Relaxed surfaces of Mo5Cr11 (Pm)

Miller indices refer to the conventional cell with roughly a = 5.8 Å, b = 5.8 Å, c = 5.8 Å, beta = 90.2°. A slab's termination, or an adsorbate's site, needn't be the most stable one. Unless it was free, the lattice is the bulk crystal's, which may come from another functional.

A (10-1) slab (33 Cr and 15 Mo atoms), relaxed in LDA with the first 16 atoms held:
48
Lattice="5.811 0 0 0 8.2035 0 0 0 24.9525" pbc="T T F"
Cr 0 6.105 11.432
Mo 2.906 6.085 11.408
Mo 0 1.994 11.524
Cr 2.906 1.988 11.52
Cr 1.473 4.026 11.492
Cr 4.338 4.026 11.492
Cr 1.468 8.13 11.451
Cr 4.343 8.13 11.451
Cr 1.472 2.006 13.525
Cr 4.339 2.006 13.525
Cr 0 3.99 13.542
Cr 2.906 3.988 13.518
Mo 1.467 6.047 13.53
Mo 4.344 6.047 13.53
Mo 0 8.184 13.545
Cr 2.906 8.171 13.511
Mo 2.906 1.978 7.268
Mo 0 6.127 7.292
Cr 0 1.902 7.444
Cr 1.522 4.122 7.519
Cr 4.289 4.122 7.519
Cr 2.906 6.114 7.499
Cr 1.453 8.085 7.538
Cr 4.358 8.085 7.538
Mo 1.47 1.959 9.392
Mo 4.341 1.959 9.392
Mo 0 4.119 9.406
Cr 2.906 4.081 9.359
Cr 1.458 6.129 9.411
Cr 4.353 6.129 9.411
Cr 0 8.062 9.411
Cr 2.906 8.102 9.401
Mo 2.906 1.979 15.547
Cr 0 2.022 15.585
Cr 1.458 3.988 15.603
Cr 4.353 3.988 15.603
Mo 0 6.053 15.641
Cr 2.906 6.071 15.624
Cr 1.465 8.152 15.615
Cr 4.346 8.152 15.615
Cr 2.906 8.061 17.441
Cr 0 8.151 17.442
Cr 2.906 4.08 17.455
Cr 1.535 6.09 17.499
Cr 4.276 6.09 17.499
Mo 1.458 1.934 17.709
Mo 4.353 1.934 17.709
Mo 0 4.044 17.67

A (011) slab (33 Cr and 15 Mo atoms), relaxed in LDA with the first 16 atoms held:
48
Lattice="5.8047 0 0 0.0229 8.2242 0 0 0 24.9189" pbc="T T F"
Cr 4.261 0.008 11.449
Cr 1.398 4.116 11.402
Mo 4.267 4.122 11.404
Cr 2.826 6.198 11.405
Mo 5.793 6.193 11.41
Cr 1.393 0.002 11.461
Mo 2.789 2.029 11.463
Cr 5.751 2.03 11.461
Cr 2.785 0.016 13.472
Cr 5.763 0.023 13.465
Cr 1.393 2.027 13.49
Cr 4.261 2.039 13.483
Cr 2.82 4.083 13.517
Mo 5.784 4.094 13.507
Cr 1.398 6.198 13.487
Mo 4.267 6.196 13.481
Mo 5.777 2.128 7.257
Mo 2.811 6.128 7.31
Mo 4.308 8.2 7.262
Cr 1.45 0.034 7.493
Cr 2.76 2.067 7.478
Cr 1.386 4.127 7.547
Cr 4.319 4.18 7.519
Cr 5.744 6.099 7.496
Mo 4.275 2.071 9.345
Cr 1.393 2.087 9.37
Cr 5.791 4.118 9.363
Cr 2.814 4.167 9.364
Cr 1.42 6.159 9.382
Cr 4.268 6.184 9.352
Cr 2.839 8.174 9.361
Mo 5.787 8.221 9.372
Cr 1.378 0.009 15.539
Cr 2.802 2.076 15.506
Mo 4.259 0.022 15.56
Mo 5.75 2.06 15.553
Cr 1.396 4.09 15.551
Cr 4.252 4.071 15.568
Mo 2.8 6.142 15.561
Cr 5.762 6.164 15.597
Cr 2.795 4.057 17.41
Cr 5.739 4.161 17.427
Cr 1.349 6.118 17.442
Cr 2.732 0.085 17.453
Cr 1.447 2.051 17.465
Cr 4.339 6.071 17.454
Mo 4.254 2.112 17.686
Mo 5.775 8.172 17.659

A (001) slab (22 Cr and 10 Mo atoms), relaxed in LDA with the first 16 atoms held:
32
Lattice="5.8047 0 0 0 5.811 0 0 0 24.7988" pbc="T T F"
Cr 1.398 1.473 10.169
Mo 4.267 1.467 10.167
Cr 1.398 4.338 10.169
Mo 4.267 4.344 10.167
Cr 2.82 0 11.687
Mo 5.784 0 11.672
Mo 2.789 2.906 11.689
Cr 5.751 2.906 11.686
Cr 1.393 1.472 13.123
Cr 4.261 1.468 13.11
Cr 1.393 4.339 13.123
Cr 4.261 4.343 13.11
Cr 2.803 0 14.518
Mo 5.77 0 14.525
Cr 2.785 2.906 14.534
Cr 5.763 2.906 14.523
Cr 4.26 1.794 7.431
Cr 4.26 4.017 7.431
Cr 1.557 1.442 7.48
Cr 1.557 4.369 7.48
Mo 5.766 0 8.588
Cr 2.772 0 8.655
Cr 0.05 2.906 8.708
Cr 2.769 2.906 8.749
Cr 1.396 1.485 15.896
Cr 1.396 4.326 15.896
Mo 4.266 1.465 16.08
Mo 4.266 4.346 16.08
Cr 2.682 0 17.313
Cr 0.079 2.906 17.307
Mo 0.342 0 17.463
Mo 2.483 2.906 17.454

A (110) slab (33 Cr and 15 Mo atoms), relaxed in LDA with the first 16 atoms held:
48
Lattice="5.8197 0 0 -0.0229 8.2135 0 0 0 24.9054" pbc="T T F"
Cr 1.422 2.037 11.426
Cr 4.288 2.033 11.42
Cr 2.828 4.039 11.402
Mo 5.803 4.034 11.397
Cr 1.398 6.095 11.426
Mo 4.275 6.092 11.422
Mo 2.807 8.204 11.46
Mo 5.774 8.206 11.462
Cr 2.812 1.996 13.468
Cr 5.8 2 13.472
Cr 1.398 4.061 13.458
Mo 4.275 4.057 13.455
Cr 2.806 6.143 13.509
Cr 5.789 6.127 13.493
Cr 1.399 8.168 13.507
Cr 4.266 8.162 13.503
Mo 4.288 2.015 7.31
Mo 2.823 4.105 7.298
Mo 5.777 4.108 7.305
Mo -0.023 8.128 7.277
Cr 1.409 2.012 7.549
Cr 4.281 6.086 7.545
Cr 2.769 8.155 7.481
Cr 1.412 6.133 7.571
Cr 5.801 2.045 9.339
Mo 4.292 8.2 9.336
Cr 2.833 2.073 9.375
Cr 4.293 4.027 9.362
Cr 1.424 4.057 9.397
Cr 2.815 6.067 9.37
Cr 5.795 6.095 9.351
Cr 1.399 8.181 9.356
Cr 1.396 6.153 15.525
Cr 4.257 6.172 15.547
Cr 2.806 8.134 15.506
Mo 5.761 8.131 15.516
Cr 1.399 1.968 15.557
Mo 4.277 1.957 15.563
Mo 2.815 4.092 15.58
Mo 5.775 4.097 15.567
Cr 2.753 1.924 17.442
Cr 2.809 6.179 17.42
Cr 0.007 2.005 17.461
Cr 1.38 4.062 17.497
Cr 4.318 4.155 17.511
Cr 5.753 6.114 17.451
Cr 1.426 8.149 17.472
Mo 4.281 8.126 17.683

A (101) slab (33 Cr and 15 Mo atoms), relaxed in LDA with the first 16 atoms held:
48
Lattice="5.811 0 0 0 8.2359 0 0 0 24.9206" pbc="T T F"
Mo 0 2.046 11.436
Cr 2.906 2.049 11.43
Mo 1.467 4.158 11.392
Mo 4.344 4.158 11.392
Cr 0 6.256 11.445
Mo 2.906 6.28 11.425
Cr 1.472 0.044 11.452
Cr 4.339 0.044 11.452
Cr 0 0.032 13.436
Cr 2.906 0.057 13.434
Cr 1.473 2.083 13.467
Cr 4.338 2.083 13.467
Mo 0 4.148 13.529
Cr 2.906 4.181 13.516
Cr 1.468 6.242 13.47
Cr 4.343 6.242 13.47
Mo 1.473 0.029 7.278
Mo 4.338 0.029 7.278
Mo 2.906 2.169 7.324
Mo 0 6.128 7.302
Cr 0 2.155 7.524
Cr 2.906 6.18 7.547
Cr 1.443 4.146 7.551
Cr 4.368 4.146 7.551
Cr 2.906 4.123 9.348
Cr 0 4.181 9.344
Cr 1.468 6.222 9.349
Cr 4.343 6.222 9.349
Mo 0 0.004 9.39
Cr 2.906 0.08 9.383
Cr 1.476 2.076 9.355
Cr 4.335 2.076 9.355
Mo 1.46 0.05 15.525
Mo 4.351 0.05 15.525
Mo 2.906 2.169 15.527
Cr 1.475 4.185 15.544
Cr 4.336 4.185 15.544
Cr 2.906 6.178 15.514
Cr 0 2.144 15.582
Mo 0 6.186 15.55
Cr 1.407 2.203 17.438
Cr 4.404 2.203 17.438
Cr 0 4.135 17.446
Cr 2.906 4.236 17.428
Cr 1.523 6.178 17.464
Cr 4.288 6.178 17.464
Cr 2.906 8.177 17.492
Mo 0 0.076 17.674

A (010) slab (22 Cr and 10 Mo atoms), relaxed in LDA with the first 16 atoms held:
32
Lattice="5.8047 0 0 0.0229 5.8197 0 0 0 24.7349" pbc="T T F"
Cr 1.42 1.503 10.161
Mo 4.29 1.505 10.167
Cr 1.439 4.369 10.162
Cr 4.307 4.382 10.166
Mo 0.002 0 11.634
Cr 2.849 2.974 11.634
Mo 5.815 2.967 11.634
Cr 2.866 5.805 11.634
Cr 1.42 1.503 13.107
Mo 4.29 1.505 13.101
Cr 1.439 4.369 13.106
Cr 4.307 4.382 13.102
Cr 2.831 2.958 14.539
Cr 5.809 2.968 14.539
Mo 2.835 5.802 14.539
Cr 5.797 5.805 14.539
Mo 4.634 1.404 7.289
Cr 1.39 1.765 7.47
Cr 4.228 4.146 7.463
Cr 1.161 4.396 7.479
Mo 2.817 0.017 8.612
Cr 2.844 2.976 8.716
Cr 5.786 2.989 8.74
Cr 5.803 5.791 8.708
Cr 1.421 4.367 15.949
Cr 1.41 1.474 15.985
Cr 4.314 4.365 15.985
Mo 4.291 1.5 16.112
Cr 2.89 3.245 17.244
Cr 2.561 0.097 17.275
Mo 0.251 2.87 17.417
Mo 5.682 5.599 17.41

A (100) slab (22 Cr and 10 Mo atoms), relaxed in LDA with the first 16 atoms held:
32
Lattice="5.811 0 0 0 5.8197 0 0 0 24.7479" pbc="T T F"
Cr 1.472 1.422 10.232
Cr 4.339 1.422 10.232
Cr 1.473 4.288 10.225
Cr 4.338 4.288 10.225
Cr 0 2.812 11.648
Cr 2.906 2.828 11.63
Mo 2.906 5.803 11.622
Cr 0 5.8 11.653
Cr 1.468 1.398 13.1
Cr 4.343 1.398 13.1
Mo 1.467 4.275 13.095
Mo 4.344 4.275 13.095
Mo 0 2.807 14.614
Cr 2.906 2.806 14.607
Mo 0 5.774 14.617
Cr 2.906 5.789 14.585
Mo 1.655 4.307 7.333
Mo 4.156 4.307 7.333
Cr 1.781 1.405 7.49
Cr 4.03 1.405 7.49
Mo 0 2.834 8.729
Mo 0 5.79 8.727
Cr 2.906 2.846 8.889
Cr 2.906 5.781 8.852
Cr 1.521 1.393 16.036
Cr 4.29 1.393 16.036
Cr 1.495 4.276 16.08
Cr 4.316 4.276 16.08
Cr 2.906 2.949 17.246
Cr 0 0.25 17.301
Cr 0 2.55 17.297
Mo 2.906 5.614 17.4

A (10-2) slab (44 Cr and 20 Mo atoms), relaxed in LDA with the first 24 atoms held:
64
Lattice="5.811 0 0 0 12.9659 0 0 0 24.9657" pbc="T T F"
Cr 2.906 6.45 10.569
Mo 0 6.457 10.571
Cr 1.468 4.473 11.158
Cr 4.343 4.473 11.158
Mo 1.467 10.937 11.186
Mo 4.344 10.937 11.186
Cr 0 2.547 11.783
Mo 2.906 2.521 11.767
Cr 2.906 8.981 11.829
Cr 0 8.99 11.851
Cr 1.473 0.595 12.501
Cr 4.338 0.595 12.501
Cr 1.472 7.104 12.465
Cr 4.339 7.104 12.465
Mo 0 5.189 13.126
Cr 2.906 5.167 13.099
Mo 0 11.644 13.176
Cr 2.906 11.637 13.175
Mo 1.467 3.158 13.791
Mo 4.344 3.158 13.791
Cr 1.468 9.661 13.764
Cr 4.343 9.661 13.764
Cr 0 7.734 14.388
Mo 2.906 7.708 14.372
Cr 1.537 3.142 7.629
Cr 4.274 3.142 7.629
Mo 0 1.302 7.883
Cr 2.906 1.333 8.096
Mo 0 8.151 8.127
Cr 2.906 7.67 8.191
Mo 1.481 5.812 8.515
Mo 4.33 5.812 8.515
Cr 1.503 12.425 8.683
Cr 4.308 12.425 8.683
Mo 2.906 10.269 9.05
Cr 0 10.378 9.241
Cr 0 3.826 9.257
Cr 2.906 3.844 9.258
Cr 1.446 1.928 9.914
Cr 4.365 1.928 9.914
Cr 1.481 8.385 9.926
Cr 4.33 8.385 9.926
Mo 0 0.018 10.508
Cr 2.906 12.928 10.474
Cr 0 1.207 14.377
Cr 2.906 1.182 14.408
Cr 1.46 5.803 15.028
Cr 4.351 5.803 15.028
Cr 1.487 12.252 15.047
Cr 4.324 12.252 15.047
Cr 2.906 10.296 15.588
Mo 0 3.789 15.844
Cr 2.906 3.834 15.81
Mo 0 10.386 15.799
Cr 1.458 1.72 16.303
Cr 4.353 1.72 16.303
Mo 1.455 8.369 16.424
Mo 4.356 8.369 16.424
Cr 0 0.19 16.778
Cr 0 6.378 16.837
Cr 2.906 6.304 16.865
Mo 2.906 12.825 16.86
Cr 1.524 4.708 17.423
Cr 4.287 4.708 17.423

A (20-1) slab (44 Cr and 20 Mo atoms), relaxed in LDA with the first 24 atoms held:
64
Lattice="5.811 0 0 0 12.9861 0 0 0 24.9603" pbc="T T F"
Mo 0 5.126 10.591
Cr 2.906 5.121 10.585
Mo 1.467 0.553 11.177
Mo 4.344 0.553 11.177
Cr 1.473 7.063 11.205
Cr 4.338 7.063 11.205
Cr 2.906 2.574 11.833
Mo 2.906 9.043 11.778
Cr 0 9.054 11.807
Mo 0 2.575 11.869
Cr 1.472 4.502 12.493
Cr 4.339 4.502 12.493
Cr 1.468 10.969 12.468
Cr 4.343 10.969 12.468
Cr 0 6.378 13.138
Cr 2.906 6.384 13.115
Mo 0 12.906 13.192
Cr 2.906 12.902 13.187
Cr 1.473 1.857 13.807
Cr 4.338 1.857 13.807
Mo 1.467 8.333 13.778
Mo 4.344 8.333 13.778
Cr 0 3.848 14.408
Mo 2.906 3.837 14.38
Cr 1.37 2.11 7.551
Cr 4.441 2.11 7.551
Cr 0 3.715 8.114
Cr 2.906 3.764 8.143
Mo 0 10.428 8.052
Cr 2.906 10.468 8.248
Mo 1.493 5.776 8.541
Mo 4.318 5.776 8.541
Cr 1.441 12.116 8.666
Cr 4.37 12.116 8.666
Mo 2.906 1.183 9.132
Cr 0 1.235 9.155
Mo 0 7.772 9.214
Cr 2.906 7.658 9.355
Cr 1.5 3.208 9.947
Cr 4.311 3.208 9.947
Cr 1.463 9.668 9.906
Cr 4.348 9.668 9.906
Cr 0 11.562 10.565
Cr 2.906 11.586 10.601
Mo 0 10.345 14.465
Cr 2.906 10.376 14.472
Cr 1.454 5.783 15.038
Cr 4.357 5.783 15.038
Cr 1.507 12.288 15.042
Cr 4.304 12.288 15.042
Cr 0 1.23 15.702
Cr 2.906 1.205 15.691
Cr 2.906 7.754 15.725
Mo 0 7.702 15.924
Cr 1.502 9.812 16.273
Cr 4.309 9.812 16.273
Mo 1.465 3.174 16.44
Mo 4.346 3.174 16.44
Cr 2.906 5.486 16.678
Mo 0 5.132 16.908
Cr 0 11.725 16.896
Mo 2.906 11.668 17.062
Cr 1.347 0.509 17.341
Cr 4.464 0.509 17.341

A (012) slab (44 Cr and 20 Mo atoms), relaxed in LDA with the first 24 atoms held:
64
Lattice="5.8047 0 0 0.0229 12.9977 0 0 0 24.3768" pbc="T T F"
Cr 1.398 4.58 10.561
Mo 4.267 4.576 10.556
Cr 1.416 11.059 10.6
Cr 4.284 11.061 10.586
Mo 5.784 2.59 11.245
Cr 2.826 9.118 11.188
Mo 5.793 9.115 11.194
Cr 2.82 2.584 11.258
Cr 1.398 7.142 11.844
Mo 4.267 7.148 11.844
Cr 1.393 0.624 11.883
Cr 4.261 0.634 11.873
Cr 2.808 11.709 12.503
Cr 5.786 11.713 12.494
Mo 2.789 5.181 12.561
Cr 5.751 5.182 12.559
Cr 1.393 3.257 13.201
Cr 4.261 3.259 13.188
Cr 1.398 9.776 13.163
Mo 4.267 9.772 13.158
Cr 2.803 1.316 13.79
Mo 5.77 1.313 13.796
Mo 5.784 7.786 13.847
Cr 2.82 7.78 13.86
Mo 2.838 8.01 7.521
Cr 0.043 1.059 7.552
Cr 2.63 1.313 7.57
Cr 5.702 7.584 7.622
Mo 4.266 12.33 7.899
Cr 4.306 6.007 8.135
Cr 1.351 12.409 8.123
Cr 1.395 5.969 8.177
Mo 5.794 3.951 8.476
Mo 5.767 10.354 8.529
Cr 2.762 4.036 8.707
Cr 2.826 10.447 8.766
Cr 1.402 1.977 9.248
Mo 4.274 1.977 9.189
Cr 1.424 8.475 9.293
Cr 4.27 8.486 9.269
Cr 2.805 6.557 9.929
Cr 5.812 6.478 9.969
Cr 5.758 12.919 9.984
Mo 2.838 12.982 9.992
Cr 1.409 12.336 14.4
Mo 4.286 12.372 14.433
Cr 1.379 5.815 14.457
Cr 4.288 5.813 14.454
Cr 2.779 3.872 15.081
Cr 5.744 3.909 15.077
Mo 2.816 10.323 15.201
Cr 5.77 10.407 15.2
Cr 1.499 1.88 15.658
Cr 1.427 8.296 15.694
Cr 4.249 8.267 15.721
Mo 4.263 2.007 15.885
Cr 2.834 6.433 16.225
Cr 2.818 12.913 16.306
Mo 5.748 6.452 16.46
Mo 5.814 12.978 16.513
Cr 1.363 4.313 16.675
Mo 4.167 4.576 16.913
Cr 4.364 11.112 16.85
Cr 1.396 11.209 16.86

A (11-1) slab (44 Cr and 20 Mo atoms), relaxed in LDA with the first 24 atoms held:
64
Lattice="8.2035 0 0 4.0911 7.1222 0 0 0 27.26" pbc="T T F"
Cr 4.026 0.037 11.547
Cr 8.13 0.009 11.516
Mo 6.047 3.557 11.549
Cr 10.209 3.55 11.549
Cr 10.196 5.922 12.349
Cr 3.988 2.377 12.372
Cr 8.171 2.373 12.366
Mo 6.085 5.975 12.424
Cr 2.006 1.211 13.206
Mo 6.047 1.21 13.213
Cr 4.018 4.735 13.214
Cr 8.117 4.755 13.25
Mo 10.176 3.538 14.01
Cr 3.99 0.02 14.071
Mo 8.184 0.021 14.073
Cr 6.079 3.602 14.101
Cr 4.018 2.39 14.876
Cr 8.117 2.418 14.907
Cr 6.097 5.931 14.909
Mo 10.138 5.938 14.909
Cr 1.993 1.181 15.709
Cr 4.059 4.754 15.726
Cr 8.079 4.758 15.731
Mo 6.085 1.234 15.784
Mo 6.05 5.69 7.453
Mo 4.245 2.478 7.553
Cr 7.941 2.451 7.724
Cr 10.215 5.974 7.671
Mo 1.982 1.148 8.12
Cr 6.101 1.063 8.32
Cr 8.192 4.839 8.283
Cr 3.996 4.815 8.352
Cr 6.159 3.477 8.769
Cr 4.067 0.005 8.921
Mo 10.188 3.562 8.909
Cr 8.125 0.012 8.962
Cr 8.182 2.331 9.844
Cr 4.002 2.378 9.847
Mo 6.051 5.958 9.847
Cr 10.22 5.926 9.857
Cr 2.007 1.219 10.647
Mo 6.074 1.156 10.657
Cr 3.972 4.752 10.699
Mo 8.188 4.757 10.695
Cr 6.096 3.614 16.539
Cr 8.131 0.015 16.645
Mo 10.137 3.586 16.649
Cr 8.097 7.109 16.582
Mo 6.068 5.938 17.348
Mo 4.068 2.381 17.42
Cr 8.091 2.391 17.442
Cr 10.164 5.971 17.461
Cr 3.993 4.788 18.334
Cr 8.134 4.765 18.309
Mo 1.942 1.207 18.437
Cr 6.136 1.17 18.546
Cr 6.087 3.642 18.89
Cr 8.108 7.055 18.943
Cr 12.241 7.042 18.954
Mo 10.163 3.651 19.192
Cr 4.376 2.243 19.648
Cr 7.864 2.336 19.55
Cr 10.137 6.142 19.566
Mo 6.089 5.85 19.825

A (111) slab (44 Cr and 20 Mo atoms), relaxed in LDA with the first 24 atoms held:
64
Lattice="8.2136 0 0 -4.0951 7.1322 0 0 0 27.2123" pbc="T T F"
Mo 0.058 0 11.476
Cr -1.972 3.579 11.515
Cr 2.085 3.59 11.522
Cr 0.071 7.107 11.516
Cr 0.088 4.758 12.315
Cr 2.118 1.233 12.365
Cr 6.205 1.221 12.382
Mo 4.136 4.717 12.357
Cr 0.061 2.405 13.173
Cr 4.168 2.387 13.22
Mo -1.961 5.934 13.168
Cr 2.098 5.937 13.168
Mo 4.196 0.061 14.024
Cr -2.017 3.531 14.028
Cr 2.13 3.55 13.992
Mo 0.024 0.009 14.068
Mo 0.074 4.759 14.827
Cr 2.139 1.205 14.866
Cr 6.196 1.216 14.873
Cr 4.182 4.733 14.867
Mo 0.034 2.343 15.709
Cr 4.199 2.384 15.666
Cr -1.993 5.979 15.733
Cr 2.135 5.991 15.716
Mo 0.072 4.694 7.478
Mo 4.142 4.966 7.521
Cr 6.549 1.002 7.596
Cr 1.875 1.118 7.699
Mo 4.147 2.432 8.072
Cr 0.068 2.489 8.315
Cr -1.943 5.844 8.345
Cr 2.079 5.86 8.345
Cr 0.118 0.042 8.7
Cr -2.001 3.601 8.936
Mo 0.031 7.119 8.871
Cr 2.11 3.587 8.952
Cr 2.108 1.178 9.809
Mo 6.226 1.166 9.826
Cr 4.16 4.775 9.804
Cr 0.067 4.776 9.878
Mo 4.126 2.4 10.635
Cr -1.959 5.906 10.617
Mo 0.084 2.444 10.691
Cr 2.064 5.883 10.674
Cr -2.017 3.537 16.535
Mo 2.149 3.548 16.546
Cr 0.045 0.012 16.568
Cr 4.195 0.056 16.619
Mo 4.221 4.793 17.332
Cr 2.137 1.139 17.388
Cr 6.22 1.191 17.389
Mo 0.038 4.789 17.397
Cr -1.971 5.999 18.264
Cr 2.135 5.981 18.294
Mo 4.174 2.378 18.366
Cr 0.153 2.357 18.488
Cr -4.021 7.059 18.849
Cr -1.99 3.648 18.905
Cr 2.17 3.693 18.977
Mo 0.075 7.095 19.12
Cr 1.886 1.278 19.501
Cr 0.011 4.503 19.628
Cr 4.216 4.861 19.63
Mo 6.466 1.299 19.676
